Relaxed crystal structures

LiMgH3 (R-3), relaxed in r2SCAN:
{"group": "R-3", "cell": {"a": 4.982, "c": 13.386}, "sites": [["Mg", "6c", 0, 0, 0.1483], ["Li", "6c", 0, 0, 0.3574], ["H", "18f", 0.3043, 0.0092, 0.2477]]}

MgBH3 (Pnma), relaxed in r2SCAN:
{"group": "Pnma", "cell": {"a": 12.078, "b": 3.115, "c": 4.738}, "sites": [["Mg", "4c", 0.1654, 0.25, 0.0447], ["B", "4c", -0.0063, 0.25, 0.9016], ["H", "4c", 0.062, 0.25, 0.7056], ["H", "4c", 0.911, 0.25, 0.7428], ["H", "4c", 0.2576, 0.25, 0.3801]]}

LiMgH3 (C2/m), relaxed in r2SCAN:
{"group": "C2/m", "cell": {"a": 11.763, "b": 3.016, "c": 5.951, "beta": 105.73}, "sites": [["Li", "4i", 0.1006, 0, 0.8017], ["Mg", "4i", 0.3511, 0, 0.6883], ["H", "4i", 0.1696, 0, 0.1227], ["H", "4i", 0.4859, 0, 0.2462], ["H", "4i", 0.8255, 0, 0.4497]]}

LiMgH3 (Cmcm), relaxed in r2SCAN:
{"group": "Cmcm", "cell": {"a": 2.865, "b": 9.259, "c": 7.027}, "sites": [["Mg", "4a", 0, 0, 0], ["Li", "4c", 0, 0.2668, 0.25], ["H", "4c", 0, 0.9078, 0.25], ["H", "8f", 0, 0.6337, 0.4344]]}

LiMgH3 (Pmma), relaxed in r2SCAN:
{"group": "Pmma", "cell": {"a": 7.024, "b": 2.961, "c": 4.689}, "sites": [["Li", "2e", 0.25, 0, 0.4619], ["Mg", "2b", 0, 0.5, 0], ["H", "2f", 0.25, 0.5, 0.2055], ["H", "4i", 0.0634, 0, 0.7526]]}
